Relaxed structures from a DFT study of these cases:
- an O dangling bond (backed by one Ge) with added H near the interface of GeO2 on Ge(001) (model 2)
- an O dangling bond (backed by one Ge) near the interface of GeO2 on Ge(001) (model 2)

They can include metastable forms and reference structures, such as a clean host or a free molecule. Learned potentials proposed many of the starting structures, and made any amorphous part.

A periodic cell (Ge124H4O64), relaxed in HSE06:
192
Lattice="11.3532 0 0 0 11.3532 0 -0.3471 0.6245 28.2975" pbc="T T T"
O 11.145 2.505 0.102
Ge 4.64 4.332 0.114
O 0.651 8.293 0.094
Ge 7.692 1.667 0.23
O 6.278 8.147 0.156
O 4.101 9.826 0.382
O 9.907 10.131 0.886
O 9.627 4.516 1.081
Ge 2.944 5.728 1.361
Ge 5.296 8.949 1.369
Ge 11.139 8.979 1.49
Ge 5.902 2.825 1.571
Ge 8.779 11.319 1.637
Ge 8.472 5.724 1.685
Ge 2.33 0.763 1.782
Ge 0.445 2.43 1.756
Ge 1.44 4.417 2.822
Ge 4.167 7.27 2.835
Ge 6.98 10.138 2.834
Ge 9.886 7.319 2.87
Ge 4.26 1.644 2.997
Ge 1.355 10.2 2.97
Ge 9.989 1.485 3.126
Ge 7.026 4.376 3.088
Ge -0.026 5.844 4.239
Ge 2.771 8.681 4.295
Ge 8.388 8.677 4.283
Ge 5.64 0.164 4.363
Ge 8.515 2.974 4.418
Ge 2.859 3.114 4.377
Ge 5.59 5.898 4.356
Ge -0.022 11.45 4.556
Ge 1.348 7.261 5.729
Ge 1.446 1.62 5.791
Ge 7.048 1.578 5.804
Ge 9.95 4.433 5.752
Ge 4.206 4.501 5.833
Ge 7.052 7.267 5.774
Ge 9.803 10.043 5.806
Ge 4.213 10.075 5.751
Ge 2.824 0.168 7.186
Ge -0.005 3.017 7.197
Ge 5.63 3.031 7.193
Ge 8.49 5.831 7.159
Ge 2.758 5.886 7.215
Ge 11.258 8.638 7.18
Ge 5.627 8.678 7.193
Ge 8.448 11.504 7.223
Ge 4.216 1.598 8.614
Ge 9.897 1.586 8.602
Ge 1.372 4.435 8.646
Ge 7.062 4.437 8.603
Ge 9.877 7.222 8.628
Ge 4.205 7.272 8.625
Ge 1.343 10.104 8.558
Ge 7.03 10.101 8.635
Ge 8.472 3.011 10.008
Ge 5.624 5.832 10.038
Ge 8.438 8.64 10.02
Ge 2.759 8.703 9.982
Ge -0.041 11.518 10.028
Ge 5.63 11.552 10.03
Ge 2.794 3.005 10.051
Ge -0.061 5.826 10.064
Ge 7.035 1.636 11.446
Ge 1.391 7.268 11.428
Ge 4.17 10.129 11.38
Ge 9.877 10.055 11.404
Ge 1.366 1.593 11.48
Ge 4.222 4.408 11.49
Ge 9.859 4.404 11.469
Ge 7.009 7.26 11.484
Ge -0.045 8.652 12.836
Ge 5.518 8.706 12.819
Ge 8.418 11.475 12.754
Ge -0.069 3.01 12.901
Ge 8.427 5.809 12.887
Ge 2.806 5.866 12.867
Ge 2.837 11.532 12.86
Ge 5.636 3.016 12.96
Ge 9.817 1.486 14.178
Ge 1.424 10.061 14.204
Ge 6.932 10.152 14.177
Ge 1.383 4.475 14.288
Ge 9.932 7.186 14.252
Ge 4.163 7.308 14.344
Ge 4.244 1.531 14.371
Ge 7.036 4.448 14.429
Ge 8.269 8.552 15.385
Ge 0.029 11.524 15.506
Ge 8.428 2.85 15.64
Ge 2.816 3.046 15.642
Ge -0.062 5.818 15.789
Ge 5.891 6.261 15.778
Ge 2.697 8.672 15.782
Ge 5.652 11.447 15.855
O 7.164 7.416 16.157
H 3.685 3.931 16.547
O 8.793 9.478 16.781
Ge 1.235 1.734 16.927
Ge 10.16 3.946 16.919
Ge 7.077 1.586 17.241
Ge 1.04 7.492 17.248
Ge 4.051 10.09 17.237
Ge 10.368 10.123 17.178
O 5.264 6.165 17.443
O 0.054 2.884 17.62
O -0.046 8.772 17.806
O 5.95 2.711 18.102
O 9.149 4.301 18.311
O 4.661 8.911 18.434
O 10.025 11.29 18.44
Ge 2.63 0.419 18.492
O 1.606 6.747 18.754
Ge 5.297 7.32 18.766
Ge 8.417 0.462 18.963
O 7.417 10.364 19.094
O 3.514 1.751 19.265
Ge 5.088 2.393 19.586
O 6.771 7.679 19.646
O 1.768 10.766 19.675
O 4.349 6.444 19.944
Ge 9.524 4.577 19.975
O 10.5 6.026 20.033
Ge 0.89 6.068 20.196
H 8.664 1.215 20.257
O 6.029 1.182 20.438
O 1.455 4.41 20.389
Ge 7.226 9.203 20.353
O 7.924 4.575 20.639
O 4.942 3.709 20.7
O 10.296 3.25 20.813
O 1.22 1.629 21.123
Ge 0.915 11.276 21.106
Ge 4.777 5.352 21.223
O 8.699 8.839 21.19
O 10.594 10.816 21.179
Ge 0.599 3.216 21.349
O 1.2 6.991 21.649
O 6.243 9.937 21.615
Ge 5.632 11.552 21.814
O 3.92 11.352 22.001
O 3.537 8.493 22.088
O 6.123 5.802 22.246
Ge 7.617 4.929 22.313
O 3.454 5.516 22.334
Ge 9.666 9.812 22.252
O 1.474 10.443 22.528
Ge 2.675 7.048 22.589
O 9.05 5.807 22.771
Ge 3.138 10.037 22.82
O 0.695 3.628 23.03
O 10.377 8.541 23.225
O 6.142 0.942 23.285
O 7.509 3.509 23.301
O 8.899 10.952 23.324
Ge 9.388 7.18 23.78
O 7.798 7.842 24.07
Ge 6.739 2.268 24.224
O 2.54 7.227 24.324
H 0.156 9.313 24.507
O 3.489 9.946 24.529
Ge 1.09 2.9 24.555
O 0.329 1.334 24.697
O 2.81 2.646 24.709
O 10.527 6.634 24.952
Ge 8.524 11.211 25.017
O 0.77 9.725 25.135
O 7.979 1.511 25.194
O 5.536 2.969 25.27
Ge 3.464 8.362 25.308
O 5.193 8.009 25.361
Ge 6.88 8.453 25.429
O 7.217 10.168 25.545
O 0.616 4.104 25.701
Ge 0.282 11.272 25.751
Ge 3.962 2.768 26
Ge 10.911 5.416 26.116
O 9.908 11.088 26.073
O 9.381 4.718 26.608
O 7.623 7.579 26.745
O 2.712 8.23 26.874
O 3.977 1.327 27.004
O 3.582 4.143 27.006
O 1.336 11.523 27.114
H 6.715 1.812 27.236
O 0.4 6.291 27.355
O 5.481 6.049 27.703
Ge 1.41 7.612 27.918
Ge 2.819 11.826 28.026
Ge 9.206 3.873 28.137
Ge 6.706 7.215 28.186

A periodic cell (Ge124H4O64), relaxed in r2SCAN:
192
Lattice="11.3532 0 0 0 11.3532 0 -0.3471 0.6245 28.2975" pbc="T T T"
O 0.641 8.314 0.049
O 11.142 2.509 0.072
Ge 4.629 4.331 0.096
O 6.255 8.148 0.102
Ge 7.684 1.665 0.209
O 4.082 9.805 0.359
O 9.916 10.144 0.853
O 9.629 4.523 1.056
Ge 5.294 8.944 1.346
Ge 2.941 5.733 1.357
Ge 11.143 8.984 1.469
Ge 5.896 2.825 1.554
Ge 8.781 11.325 1.621
Ge 0.441 2.435 1.732
Ge 8.466 5.725 1.672
Ge 2.329 0.767 1.762
Ge 1.437 4.418 2.812
Ge 4.174 7.267 2.825
Ge 6.985 10.135 2.816
Ge 9.887 7.319 2.852
Ge 4.256 1.642 2.985
Ge 1.361 10.202 2.954
Ge 9.991 1.489 3.111
Ge 7.026 4.371 3.074
Ge -0.028 5.846 4.231
Ge 5.641 0.16 4.349
Ge 5.595 5.894 4.349
Ge 2.776 8.682 4.284
Ge 8.391 8.676 4.272
Ge 8.516 2.973 4.409
Ge 2.857 3.114 4.37
Ge -0.021 11.451 4.541
Ge 9.948 4.434 5.747
Ge 1.35 7.263 5.72
Ge 4.216 10.077 5.745
Ge 1.444 1.619 5.787
Ge 7.048 1.576 5.795
Ge 4.206 4.499 5.827
Ge 7.054 7.267 5.767
Ge 9.807 10.046 5.797
Ge 2.824 0.168 7.183
Ge -0.005 3.018 7.195
Ge 5.632 3.031 7.19
Ge 8.49 5.832 7.157
Ge 2.759 5.887 7.211
Ge 11.26 8.639 7.175
Ge 5.628 8.678 7.19
Ge 8.45 11.504 7.217
Ge 4.218 1.598 8.613
Ge 9.896 1.587 8.603
Ge 1.373 4.437 8.645
Ge 7.062 4.438 8.603
Ge 9.88 7.224 8.625
Ge 4.205 7.274 8.625
Ge 1.345 10.104 8.559
Ge 7.032 10.102 8.633
Ge 8.472 3.013 10.012
Ge 5.625 5.833 10.042
Ge 8.441 8.642 10.021
Ge 2.76 8.704 9.988
Ge -0.039 11.519 10.03
Ge 5.631 11.552 10.031
Ge 2.796 3.007 10.053
Ge -0.06 5.829 10.065
Ge 1.388 7.27 11.436
Ge 4.172 10.132 11.387
Ge 9.878 10.055 11.409
Ge 1.369 1.596 11.484
Ge 7.036 1.636 11.451
Ge 4.223 4.41 11.497
Ge 9.861 4.407 11.473
Ge 7.012 7.263 11.488
Ge 5.522 8.709 12.827
Ge 8.42 11.476 12.759
Ge -0.067 3.013 12.907
Ge 8.43 5.814 12.897
Ge 2.804 5.868 12.875
Ge -0.046 8.653 12.851
Ge 2.84 11.536 12.869
Ge 5.636 3.019 12.97
Ge 9.819 1.486 14.185
Ge 1.427 10.067 14.217
Ge 6.936 10.156 14.187
Ge 1.384 4.477 14.301
Ge 9.93 7.187 14.274
Ge 4.163 7.311 14.35
Ge 4.245 1.535 14.388
Ge 7.041 4.451 14.441
Ge 8.266 8.557 15.405
Ge 0.033 11.532 15.519
Ge 8.431 2.847 15.648
Ge 2.813 3.047 15.659
Ge -0.058 5.82 15.81
Ge 5.885 6.265 15.793
Ge 2.707 8.682 15.795
Ge 5.661 11.451 15.873
O 7.137 7.445 16.197
H 3.682 3.936 16.561
O 8.783 9.484 16.812
Ge 10.159 3.943 16.93
Ge 1.235 1.738 16.953
Ge 10.37 10.13 17.189
Ge 7.087 1.591 17.261
Ge 1.048 7.504 17.258
Ge 4.062 10.092 17.258
O 5.238 6.158 17.457
O 0.046 2.882 17.662
O -0.043 8.779 17.836
O 5.956 2.729 18.119
O 9.119 4.28 18.313
Ge 2.639 0.423 18.514
O 4.654 8.92 18.48
O 10.038 11.294 18.464
O 1.636 6.767 18.766
Ge 5.286 7.315 18.785
Ge 8.421 0.463 18.988
O 7.414 10.36 19.102
O 3.508 1.769 19.296
Ge 5.095 2.398 19.607
O 6.771 7.659 19.662
O 1.78 10.748 19.691
Ge 9.511 4.59 19.972
O 10.498 6.041 19.993
O 4.329 6.44 19.965
Ge 0.89 6.071 20.19
H 8.67 1.202 20.289
O 6.044 1.174 20.445
O 1.459 4.407 20.371
Ge 7.225 9.193 20.363
O 7.902 4.612 20.625
O 4.961 3.7 20.747
O 10.275 3.266 20.834
O 1.212 1.633 21.104
Ge 0.907 11.275 21.109
O 8.706 8.808 21.189
O 10.583 10.812 21.165
Ge 0.592 3.223 21.345
Ge 4.775 5.354 21.25
O 6.249 9.921 21.643
O 1.172 6.985 21.661
Ge 5.627 11.541 21.82
O 3.904 11.348 21.965
O 3.529 8.489 22.077
Ge 9.662 9.803 22.248
Ge 7.614 4.935 22.314
O 6.117 5.819 22.284
O 3.438 5.506 22.356
O 1.456 10.449 22.548
Ge 2.658 7.047 22.593
O 9.069 5.789 22.778
Ge 3.131 10.038 22.813
O 0.707 3.646 23.028
O 10.398 8.543 23.224
O 6.1 0.921 23.315
O 7.518 3.478 23.259
O 8.872 10.956 23.299
Ge 9.405 7.177 23.78
O 7.81 7.853 24.048
Ge 6.735 2.264 24.216
O 2.508 7.241 24.33
Ge 1.094 2.883 24.544
H 0.18 9.281 24.508
O 3.502 9.964 24.525
O 0.313 1.316 24.652
O 2.817 2.607 24.693
O 10.569 6.642 24.943
Ge 8.518 11.205 25.002
O 0.791 9.694 25.146
O 7.987 1.514 25.188
O 5.546 2.996 25.267
O 5.193 7.988 25.329
Ge 3.464 8.371 25.301
Ge 6.88 8.45 25.413
O 7.2 10.173 25.545
O 0.637 4.083 25.711
Ge 0.286 11.257 25.723
Ge 3.966 2.762 25.991
Ge 10.928 5.406 26.106
O 9.909 11.061 26.055
O 9.378 4.721 26.572
O 7.629 7.563 26.724
O 2.735 8.235 26.882
O 4.01 1.317 26.999
O 3.555 4.141 26.989
O 1.336 11.547 27.088
H 6.702 1.8 27.222
O 0.413 6.275 27.36
O 5.474 6.038 27.661
Ge 1.413 7.619 27.912
Ge 2.822 11.83 28.01
Ge 9.194 3.875 28.106
Ge 6.697 7.208 28.166

A periodic cell (Ge124H5O64, charge -1), relaxed in r2SCAN:
193
Lattice="11.3532 0 0 0 11.3532 0 -0.3471 0.6245 28.2975" pbc="T T T"
O 11.098 2.353 0.027
O 6.257 8.108 0.15
Ge 7.554 1.596 0.195
Ge 4.52 4.258 0.156
O 4.031 9.758 0.222
O 0.414 8.364 0.308
O 9.776 10.168 0.981
O 9.484 4.229 1.104
Ge 8.457 5.771 1.062
Ge 2.812 5.747 1.311
Ge 5.211 8.951 1.316
Ge 5.861 2.835 1.62
Ge 0.348 2.411 1.713
Ge 10.898 8.975 1.724
Ge 8.64 11.355 1.699
Ge 2.248 0.741 1.772
Ge 1.339 4.411 2.797
Ge 9.66 7.152 2.843
Ge 4.067 7.287 2.791
Ge 7.105 4.584 2.868
Ge 6.884 10.113 2.85
Ge 4.19 1.629 2.979
Ge 1.244 10.219 3.001
Ge 9.899 1.528 3.135
Ge 11.244 5.864 4.223
Ge 2.79 3.119 4.345
Ge 8.423 3.083 4.321
Ge 5.544 5.886 4.257
Ge 8.306 8.628 4.269
Ge 2.693 8.701 4.281
Ge 5.558 0.159 4.362
Ge 11.251 0.145 4.57
Ge 7.009 1.625 5.73
Ge 9.885 4.445 5.732
Ge 1.292 7.256 5.71
Ge 1.377 1.653 5.79
Ge 4.161 4.521 5.775
Ge 6.941 7.27 5.752
Ge 9.729 10.04 5.774
Ge 4.143 10.079 5.752
Ge 5.584 3.05 7.146
Ge 8.425 5.856 7.125
Ge 2.764 0.192 7.17
Ge 8.396 0.184 7.173
Ge -0.065 3.049 7.192
Ge 2.724 5.897 7.186
Ge 5.565 8.69 7.192
Ge 11.207 8.652 7.151
Ge 1.299 10.117 8.538
Ge 4.178 1.62 8.585
Ge 9.854 1.595 8.578
Ge 1.334 4.458 8.626
Ge 7.017 4.451 8.57
Ge 9.828 7.239 8.601
Ge 4.16 7.278 8.616
Ge 6.991 10.131 8.603
Ge 5.595 0.222 10.006
Ge 2.765 3.03 10.03
Ge 8.439 3.034 9.975
Ge 5.597 5.847 10.022
Ge -0.096 5.851 10.042
Ge 2.729 8.726 9.964
Ge 8.411 8.674 9.996
Ge -0.073 11.535 10.007
Ge 7.013 1.661 11.413
Ge 9.834 4.414 11.445
Ge 1.361 7.297 11.401
Ge 4.158 10.139 11.371
Ge 9.858 10.077 11.394
Ge 1.35 1.605 11.455
Ge 4.196 4.431 11.478
Ge 6.995 7.279 11.457
Ge 8.405 11.515 12.728
Ge 2.789 5.913 12.844
Ge -0.056 8.671 12.826
Ge 5.53 8.724 12.814
Ge 2.824 11.546 12.844
Ge -0.081 3.023 12.876
Ge 5.634 3.045 12.938
Ge 8.419 5.836 12.866
Ge 9.805 1.509 14.169
Ge 1.362 4.515 14.242
Ge 9.929 7.2 14.241
Ge 1.426 10.068 14.2
Ge 6.964 10.174 14.164
Ge 4.258 1.544 14.338
Ge 4.167 7.333 14.339
Ge 7.03 4.485 14.415
Ge 8.308 8.588 15.394
Ge 2.83 3.096 15.548
Ge -0.002 11.506 15.492
Ge 8.436 2.904 15.627
Ge -0.068 5.84 15.787
Ge 5.9 6.301 15.788
Ge 2.739 8.713 15.791
Ge 5.678 11.454 15.83
O 7.143 7.501 16.162
H 3.664 3.955 16.507
Ge 1.254 1.765 16.773
O 8.877 9.415 16.844
Ge 10.16 3.971 16.944
Ge 7.138 1.569 17.185
Ge 1.12 7.464 17.226
Ge 10.453 10.086 17.24
Ge 4.118 10.114 17.268
O 0.102 2.901 17.542
O 5.338 6.199 17.485
O 0.07 8.746 17.882
O 6.065 2.664 18.143
Ge 2.685 0.568 18.341
O 9.27 4.184 18.463
O 4.651 8.924 18.512
O 10.094 11.209 18.545
O 1.78 6.586 18.635
Ge 5.407 7.37 18.806
Ge 8.47 0.459 18.906
O 3.425 2.059 19.026
O 7.391 10.413 19.044
Ge 5.063 2.349 19.539
O 1.738 11.049 19.539
O 6.905 7.754 19.659
O 4.515 6.411 19.993
Ge 9.955 4.204 20.062
H 8.602 1.222 20.223
O 10.873 5.699 20.168
Ge 1.266 5.887 20.156
O 5.494 0.82 20.286
Ge 7.415 9.28 20.355
O 10.959 2.838 20.519
O 1.984 4.298 20.481
O 5.26 3.616 20.708
O 8.53 3.987 21.035
O 9.016 9.109 21.011
Ge 5.131 5.284 21.178
Ge 1.265 11.31 21.191
Ge 1.084 3.1 21.425
O 10.918 11.061 21.386
O 1.683 6.938 21.485
O 1.85 1.553 21.649
O 6.473 9.976 21.685
O 6.627 5.848 21.879
Ge 5.788 11.57 21.891
O 2.011 9.994 22.038
Ge 9.936 9.928 22.27
Ge 8 4.912 22.404
O 4.087 8.235 22.425
O 3.943 5.363 22.458
Ge 3.018 6.83 22.598
O 6.638 1.479 22.719
O 9.398 5.873 22.819
O 4.403 11.218 22.9
O 0.695 3.778 22.99
Ge 3.445 9.773 22.969
O 10.679 8.568 23.105
O 9.002 10.988 23.309
O 8.011 8.125 23.642
Ge 9.573 7.35 23.729
O 7.545 3.939 23.765
Ge 6.847 2.407 24.186
O 2.443 6.827 24.244
H 5.564 9.002 24.202
O 0.738 11.146 24.176
H 1.359 10.42 24.352
O 2.673 2.805 24.728
Ge 1.03 3.406 24.669
O 2.977 9.584 24.662
Ge 6.903 8.746 24.828
Ge 8.697 11.318 25.004
O 5.438 2.795 25.122
O 8.022 1.573 25.166
O 10.086 6.999 25.336
O 0.008 2.189 25.386
O 0.689 4.881 25.523
Ge 2.722 8.034 25.473
O 7.498 10.206 25.596
Ge 0.287 11.845 25.714
Ge 3.911 2.779 25.957
O 6.83 7.505 26.063
O 10.044 11.235 26.101
Ge 10.629 5.617 26.25
O 1.3 8.126 26.431
O 9.286 4.529 26.501
O 4.002 7.686 26.576
O 3.583 4.208 26.91
O 1.428 11.348 26.928
O 3.915 1.359 26.981
H 6.556 1.611 27.265
Ge 5.591 7.483 27.272
O -0.251 6.26 27.801
O 5.564 5.9 27.973
Ge 2.757 11.822 27.999
Ge 9.129 3.697 28.061
Ge 0.922 7.565 28.067

A periodic cell (Ge124H5O64, charge +1), relaxed in r2SCAN:
193
Lattice="11.3532 0 0 0 11.3532 0 -0.3471 0.6245 28.2975" pbc="T T T"
O 11.105 2.521 0.061
Ge 4.562 4.321 0.101
O 6.174 8.167 0.063
Ge 7.622 1.665 0.199
O 0.651 8.39 0.162
O 3.972 9.775 0.302
O 9.86 10.172 0.866
O 9.539 4.514 1.012
Ge 5.204 8.957 1.312
Ge 2.903 5.693 1.434
Ge 11.066 9.02 1.538
Ge 5.848 2.831 1.553
Ge 8.707 11.337 1.631
Ge 2.242 0.757 1.747
Ge 0.373 2.442 1.735
Ge 8.397 5.72 1.652
Ge 1.365 4.404 2.848
Ge 4.128 7.283 2.838
Ge 9.812 7.316 2.85
Ge 6.906 10.138 2.802
Ge 4.187 1.638 2.956
Ge 1.292 10.224 2.998
Ge 9.923 1.504 3.113
Ge 6.965 4.383 3.076
Ge 11.258 5.856 4.238
Ge 5.576 0.17 4.336
Ge 2.721 8.694 4.295
Ge 8.321 8.681 4.265
Ge 8.458 2.991 4.412
Ge 2.8 3.101 4.373
Ge 5.546 5.91 4.358
Ge 11.266 0.13 4.563
Ge 1.295 7.271 5.721
Ge 4.164 10.091 5.747
Ge 1.39 1.633 5.803
Ge 6.989 1.584 5.784
Ge 9.89 4.447 5.754
Ge 4.152 4.501 5.817
Ge 7.002 7.28 5.775
Ge 9.746 10.053 5.792
Ge 2.776 0.182 7.185
Ge 8.393 0.162 7.208
Ge -0.054 3.038 7.199
Ge 5.583 3.042 7.184
Ge 2.71 5.893 7.203
Ge 8.442 5.85 7.162
Ge 5.58 8.695 7.19
Ge 11.209 8.654 7.171
Ge 4.172 1.613 8.611
Ge 9.85 1.597 8.589
Ge 1.328 4.452 8.646
Ge 7.014 4.45 8.595
Ge 9.837 7.239 8.627
Ge 4.159 7.284 8.614
Ge 1.301 10.118 8.553
Ge 6.986 10.117 8.632
Ge 2.756 3.024 10.05
Ge 8.433 3.028 9.993
Ge 5.583 5.85 10.031
Ge 2.724 8.721 9.975
Ge 8.403 8.663 10.019
Ge -0.081 11.536 10.018
Ge 5.588 11.568 10.027
Ge -0.098 5.846 10.064
Ge 7.002 1.657 11.431
Ge 1.353 7.297 11.419
Ge 4.141 10.137 11.385
Ge 9.846 10.078 11.405
Ge 1.333 1.604 11.473
Ge 4.181 4.435 11.489
Ge 9.824 4.412 11.459
Ge 6.977 7.275 11.474
Ge 8.388 11.506 12.745
Ge -0.075 8.672 12.84
Ge 5.504 8.721 12.826
Ge -0.096 3.024 12.893
Ge 5.611 3.043 12.944
Ge 8.402 5.83 12.875
Ge 2.772 5.911 12.86
Ge 2.801 11.539 12.858
Ge 9.79 1.502 14.178
Ge 1.4 10.067 14.223
Ge 6.935 10.166 14.176
Ge 4.224 1.55 14.344
Ge 1.341 4.521 14.262
Ge 9.901 7.202 14.251
Ge 7.008 4.481 14.416
Ge 4.137 7.337 14.355
Ge 8.267 8.574 15.408
Ge -0.019 11.515 15.516
Ge 8.412 2.898 15.62
Ge 2.803 3.1 15.569
Ge -0.091 5.852 15.802
Ge 5.869 6.293 15.784
Ge 2.696 8.702 15.821
Ge 5.639 11.459 15.826
O 7.103 7.492 16.197
H 3.648 3.959 16.522
Ge 1.212 1.792 16.805
O 8.848 9.414 16.841
Ge 10.12 3.987 16.932
Ge 7.083 1.593 17.168
Ge 10.412 10.097 17.25
Ge 1.066 7.47 17.288
Ge 4.068 10.137 17.265
O 5.269 6.182 17.479
O 0.052 2.927 17.57
O 0.016 8.759 17.917
O 5.971 2.73 18.054
Ge 2.624 0.572 18.376
O 9.189 4.25 18.43
O 4.62 8.947 18.514
O 10.022 11.232 18.54
O 1.677 6.611 18.741
Ge 5.331 7.373 18.766
Ge 8.386 0.45 18.897
O 7.348 10.358 18.97
O 3.374 2.033 19.142
Ge 5.04 2.377 19.481
O 1.661 11.002 19.533
O 6.787 7.701 19.711
Ge 9.84 4.242 20.031
O 4.399 6.44 19.975
O 5.659 0.897 20.177
H 8.509 1.152 20.247
Ge 1.142 5.902 20.247
O 10.748 5.725 20.257
Ge 7.31 9.268 20.302
O 10.791 2.851 20.501
O 1.853 4.3 20.56
O 5.263 3.656 20.68
O 8.367 4.07 20.985
O 8.859 9.022 21.049
Ge 4.903 5.269 21.125
Ge 1.113 11.26 21.162
Ge 0.918 3.058 21.421
O 10.759 11.027 21.371
O 1.678 1.51 21.609
O 1.542 6.904 21.629
O 6.36 9.977 21.623
Ge 5.732 11.594 21.788
O 6.51 5.814 21.975
O 1.829 9.963 22.07
Ge 9.75 9.931 22.261
O 3.997 8.286 22.359
Ge 8.003 4.808 22.488
O 3.867 5.418 22.498
H 6.424 6.631 22.508
O 4.216 11.327 22.599
O 6.512 1.5 22.692
Ge 2.929 6.899 22.676
O 9.283 5.883 22.895
Ge 3.356 9.848 22.87
O 0.478 3.631 23.007
O 10.371 8.604 23.211
O 8.774 10.968 23.283
O 7.459 3.868 23.808
Ge 9.351 7.347 23.861
O 7.624 7.778 23.951
Ge 6.689 2.336 24.205
O 0.573 11.067 24.209
O 2.56 6.982 24.377
H 1.277 10.415 24.363
O 3.013 9.754 24.601
Ge 0.889 3.278 24.67
O 2.539 2.704 24.753
Ge 8.458 11.191 24.991
O 5.297 2.836 25.102
O 7.809 1.455 25.198
O 10.196 7.068 25.331
O 5.088 8.04 25.274
O -0.163 2.114 25.442
O 0.685 4.822 25.423
Ge 3.339 8.201 25.388
Ge 6.788 8.424 25.389
O 7.136 10.137 25.478
Ge 0.095 11.755 25.739
Ge 3.785 2.739 25.973
O 9.834 11.102 26.066
Ge 10.754 5.679 26.221
O 9.348 4.679 26.525
O 7.519 7.528 26.687
O 3.835 1.283 26.945
O 2.535 8.131 26.909
O 3.489 4.134 26.986
O 1.267 11.335 26.964
H 6.605 1.805 27.225
O 5.338 6.085 27.636
O 0.138 6.363 27.632
Ge 2.667 11.78 27.975
Ge 9.146 3.856 28.073
Ge 1.304 7.603 28.093
Ge 6.599 7.213 28.159
